Relaxed structures from a DFT study of interstitial Zr inside the layer in free-standing monolayer 1T-ZrSe2

They can include metastable forms and reference structures, such as a clean host or a free molecule. Learned potentials proposed many of the starting structures, and made any amorphous part.

A slab (Se72Zr37, charge +2), relaxed in rev-vdW-DF2:
109
Lattice="22.6628 0 0 -11.3314 19.6266 0 0 0 19" pbc="T T F"
Se 20.398 1.469 7.479
Se 11.47 16.932 7.475
Se 5.742 14.128 7.747
Se 1.92 14.193 7.721
Se 3.775 17.536 7.749
Se 7.665 17.511 7.689
Se 16.858 1.241 7.808
Se -3.821 10.877 7.827
Se 0.011 10.891 7.766
Se 3.836 10.859 7.811
Se 9.503 13.98 7.803
Se -5.684 14.155 7.846
Se -1.892 14.19 7.765
Se -0.007 17.52 7.81
Se 13.183 1.172 7.938
Se 18.813 4.453 7.95
Se -1.915 7.625 7.851
Se 1.92 7.592 7.875
Se 7.605 10.83 7.935
Se 15.059 10.829 7.95
Se 13.263 14.066 7.943
Se -3.795 17.493 7.872
Se 9.414 1.152 7.989
Se 0.061 4.305 8.018
Se 15.044 4.399 8.009
Se 5.704 7.576 7.989
Se 16.909 7.625 7.953
Se 11.331 10.828 8.005
Se -7.572 17.527 8.014
Se 5.588 1.114 8.125
Se 3.758 4.282 8.127
Se 7.491 4.325 8.142
Se 11.282 4.37 8.085
Se 9.426 7.583 8.084
Se 13.163 7.599 8.057
Zr 10.719 19.273 8.145
Se 1.631 0.942 8.484
Zr 18.728 0.128 9.219
Zr 9.474 16.154 9.216
Zr 5.711 16.382 9.204
Zr 0.026 13.099 9.301
Zr 3.797 13.114 9.309
Zr 1.924 16.358 9.31
Zr -0.02 6.659 9.443
Zr -1.884 9.856 9.372
Zr 1.912 9.862 9.37
Zr -3.738 13.067 9.37
Zr -5.574 16.279 9.438
Zr -1.835 16.351 9.367
Zr 11.332 0 9.5
Zr 15.063 0.012 9.456
Zr -1.97 3.413 9.503
Zr -3.821 6.619 9.504
Zr 3.79 6.588 9.546
Zr -5.665 9.813 9.502
Zr 5.666 9.813 9.499
Zr -7.509 13.007 9.498
Zr 7.542 13.038 9.453
Zr -9.361 16.213 9.497
Zr -3.731 19.614 9.544
Zr 13.166 3.276 9.634
Zr 16.906 3.347 9.563
Zr 15.07 6.56 9.633
Zr 9.42 9.765 9.63
Zr 13.216 9.771 9.63
Zr 11.352 12.967 9.557
Zr 9.408 3.269 9.69
Zr 7.535 6.513 9.69
Zr 11.306 6.527 9.7
Zr 5.621 3.245 9.795
Zr 1.857 3.472 9.783
Zr -7.395 19.499 9.78
Se 9.701 18.684 10.516
Zr 0.613 0.353 10.856
Se -1.831 12.028 10.945
Se 1.907 12.043 10.916
Se 0.051 15.257 10.915
Se 3.841 15.302 10.858
Se 7.574 15.345 10.872
Se 5.745 18.512 10.874
Se 18.905 2.099 10.987
Se 0.001 8.799 10.996
Se 5.628 12.051 11.01
Se -3.712 15.229 10.993
Se 11.271 15.322 10.981
Se 1.918 18.474 11.012
Se 15.127 2.133 11.129
Se -1.931 5.56 11.058
Se -3.726 8.797 11.053
Se 3.727 8.796 11.064
Se -5.577 12.003 11.05
Se 9.412 12.034 11.125
Se -7.481 15.174 11.052
Se -1.851 18.455 11.063
Se 11.339 2.107 11.19
Se 13.224 5.436 11.237
Se 17.016 5.471 11.156
Se 1.83 5.646 11.196
Se 11.32 8.735 11.235
Se 15.152 8.749 11.176
Se 7.495 8.767 11.189
Se 13.246 12.002 11.151
Se -5.527 18.387 11.193
Se 3.667 2.116 11.31
Se 7.557 2.091 11.251
Se 9.411 5.434 11.279
Se 5.59 5.498 11.252
Se -0.137 2.695 11.525
Se -9.065 18.158 11.521

A slab (Se72Zr37, charge +1, net moment 1 μB), relaxed in rev-vdW-DF2:
109
Lattice="22.6628 0 0 -11.3314 19.6266 0 0 0 19" pbc="T T F"
Se 20.399 1.465 7.48
Se 11.469 16.934 7.479
Se 1.916 14.191 7.748
Se 7.657 17.505 7.7
Se 16.861 1.229 7.804
Se -3.809 10.885 7.84
Se 0.011 10.896 7.785
Se 3.828 10.867 7.826
Se 9.494 13.988 7.803
Se 5.731 14.131 7.76
Se -1.889 14.188 7.784
Se -0.006 17.509 7.826
Se 3.772 17.525 7.76
Se 13.184 1.16 7.924
Se 18.818 4.454 7.937
Se -1.907 7.633 7.858
Se 1.917 7.6 7.88
Se 16.919 7.63 7.933
Se 7.596 10.837 7.923
Se 15.068 10.837 7.932
Se 13.266 14.069 7.935
Se -5.674 14.158 7.857
Se -3.791 17.487 7.88
Se 9.417 1.143 7.98
Se 0.061 4.312 8.021
Se 15.05 4.396 7.986
Se 5.698 7.583 7.981
Se 13.168 7.603 8.026
Se 11.332 10.835 7.985
Se -7.566 17.524 8.019
Se 5.589 1.109 8.113
Se 3.755 4.285 8.114
Se 7.491 4.325 8.12
Se 11.282 4.366 8.051
Se 9.422 7.587 8.051
Zr 10.717 19.272 8.156
Se 1.635 0.945 8.473
Zr 18.722 0.119 9.223
Zr 9.463 16.154 9.222
Zr 5.696 16.373 9.23
Zr 0.022 13.097 9.335
Zr 3.79 13.107 9.334
Zr 1.913 16.355 9.334
Zr -1.886 9.855 9.394
Zr 1.905 9.859 9.392
Zr -3.739 13.065 9.394
Zr -1.841 16.347 9.392
Zr 11.331 0 9.5
Zr 15.058 0.013 9.456
Zr 16.91 3.347 9.548
Zr -1.971 3.414 9.501
Zr -3.824 6.621 9.498
Zr 3.79 6.593 9.545
Zr -0.023 6.655 9.452
Zr -5.666 9.813 9.497
Zr 5.665 9.813 9.5
Zr -7.509 13.004 9.498
Zr 7.54 13.033 9.455
Zr 11.354 12.971 9.547
Zr -9.362 16.212 9.498
Zr -5.58 16.278 9.451
Zr -3.727 19.613 9.544
Zr 13.172 3.28 9.608
Zr 15.07 6.561 9.603
Zr 9.426 9.767 9.607
Zr 13.217 9.771 9.602
Zr 9.417 3.271 9.667
Zr 7.541 6.52 9.667
Zr 11.308 6.529 9.663
Zr 5.635 3.253 9.773
Zr 1.867 3.472 9.779
Zr -7.391 19.507 9.778
Se 9.697 18.683 10.526
Zr 0.615 0.355 10.843
Se 1.908 12.038 10.949
Se 0.048 15.26 10.949
Se 3.839 15.301 10.882
Se 7.577 15.341 10.888
Se 5.742 18.518 10.888
Se 18.897 2.103 10.981
Se -0.002 8.791 11.013
Se -1.839 12.023 10.971
Se 5.633 12.043 11.02
Se -3.72 15.229 11.013
Se 11.27 15.314 10.98
Se 1.914 18.483 11.021
Se 15.122 2.14 11.12
Se 17.005 5.47 11.14
Se -1.936 5.558 11.063
Se -3.738 8.789 11.064
Se 3.734 8.789 11.077
Se -5.589 11.995 11.063
Se 9.415 12.026 11.119
Se 13.239 11.992 11.139
Se -7.486 15.171 11.061
Se -1.853 18.466 11.077
Se 7.559 2.101 11.242
Se 11.337 2.118 11.174
Se 13.221 5.439 11.214
Se 5.599 5.496 11.242
Se 1.836 5.64 11.197
Se 11.321 8.73 11.213
Se 15.14 8.741 11.156
Se 7.503 8.759 11.174
Se -5.53 18.397 11.197
Se 3.674 2.121 11.303
Se 9.416 5.436 11.252
Se -0.138 2.693 11.521
Se -9.069 18.16 11.52

A slab (Se72Zr37), relaxed in rev-vdW-DF2:
109
Lattice="22.6628 0 0 -11.3314 19.6266 0 0 0 19" pbc="T T F"
Se 20.4 1.466 7.486
Se 11.469 16.936 7.482
Se 7.659 17.508 7.71
Se 16.863 1.225 7.811
Se -3.806 10.887 7.845
Se 0.01 10.898 7.785
Se 3.828 10.872 7.829
Se 9.492 13.991 7.807
Se 5.73 14.135 7.762
Se -1.888 14.187 7.785
Se 1.916 14.191 7.755
Se -0.002 17.507 7.829
Se 3.775 17.523 7.763
Se 13.186 1.158 7.92
Se 18.815 4.457 7.936
Se -1.907 7.638 7.862
Se 1.916 7.604 7.877
Se 16.922 7.632 7.929
Se 7.595 10.84 7.918
Se 15.071 10.837 7.927
Se 13.267 14.066 7.93
Se -5.67 14.156 7.859
Se -3.787 17.485 7.875
Se 9.421 1.143 7.977
Se 0.058 4.32 8.019
Se 11.283 4.365 8.04
Se 15.052 4.397 7.985
Se 5.7 7.587 7.976
Se 9.422 7.588 8.039
Se 13.171 7.604 8.022
Se 11.334 10.835 7.982
Se -7.562 17.518 8.015
Se 5.59 1.108 8.097
Se 3.753 4.289 8.099
Se 7.494 4.327 8.11
Zr 10.71 19.269 8.17
Se 1.635 0.945 8.46
Zr 18.717 0.114 9.236
Zr 9.457 16.152 9.232
Zr 5.687 16.368 9.243
Zr 0.022 13.098 9.343
Zr 3.787 13.102 9.339
Zr 1.909 16.355 9.34
Zr -1.886 9.857 9.401
Zr 1.901 9.858 9.396
Zr -3.738 13.066 9.4
Zr -5.582 16.278 9.45
Zr -1.844 16.345 9.396
Zr 11.331 0 9.5
Zr 15.054 0.015 9.461
Zr -1.973 3.417 9.502
Zr -3.825 6.625 9.503
Zr 3.791 6.597 9.541
Zr -0.026 6.655 9.453
Zr -5.666 9.813 9.501
Zr 5.665 9.813 9.5
Zr -7.507 13.002 9.498
Zr 7.54 13.03 9.458
Zr 11.356 12.972 9.546
Zr -9.36 16.21 9.497
Zr -3.724 19.611 9.54
Zr 13.174 3.282 9.605
Zr 16.912 3.349 9.552
Zr 15.069 6.561 9.601
Zr 9.429 9.769 9.603
Zr 13.216 9.77 9.599
Zr 9.422 3.271 9.661
Zr 7.544 6.524 9.661
Zr 11.308 6.529 9.657
Zr 5.643 3.259 9.757
Zr 1.874 3.475 9.768
Zr -7.386 19.513 9.764
Se 9.696 18.681 10.541
Zr 0.621 0.359 10.831
Se 3.837 15.3 10.89
Se 7.577 15.338 10.901
Se 5.74 18.519 10.903
Se 18.893 2.109 10.986
Se -0.003 8.791 11.018
Se -1.84 12.023 10.979
Se 1.909 12.039 10.961
Se 5.631 12.04 11.023
Se -3.721 15.229 11.016
Se 0.048 15.261 10.961
Se 11.273 15.307 10.981
Se 1.91 18.484 11.024
Se 15.118 2.142 11.126
Se 17.001 5.47 11.142
Se -1.936 5.561 11.069
Se -3.74 8.789 11.074
Se 3.736 8.787 11.082
Se -5.592 11.994 11.072
Se 9.414 12.022 11.123
Se 13.238 11.989 11.138
Se -7.485 15.17 11.065
Se -1.855 18.469 11.081
Se 7.556 2.104 11.238
Se 11.333 2.12 11.172
Se 9.415 5.436 11.246
Se 13.219 5.44 11.217
Se 5.6 5.492 11.238
Se 1.839 5.636 11.193
Se 11.32 8.729 11.215
Se 15.136 8.74 11.156
Se 7.503 8.755 11.171
Se -5.533 18.402 11.19
Se 3.671 2.119 11.29
Se -0.138 2.692 11.518
Se -9.07 18.16 11.514
